Relaxed crystal structures

BaSrNb2O6 (P4/mmm), relaxed in r2SCAN:
{"group": "P4/mmm", "cell": {"a": 4.07, "c": 16.262}, "sites": [["Ba", "2g", 0, 0, 0.1265], ["Sr", "2g", 0, 0, 0.3759], ["Nb", "1c", 0.5, 0.5, 0], ["Nb", "2h", 0.5, 0.5, 0.2531], ["Nb", "1d", 0.5, 0.5, 0.5], ["O", "2h", 0.5, 0.5, 0.1269], ["O", "2h", 0.5, 0.5, 0.3768], ["O", "2f", 0, 0.5, 0], ["O", "4i", 0, 0.5, 0.2555], ["O", "2e", 0, 0.5, 0.5]]}
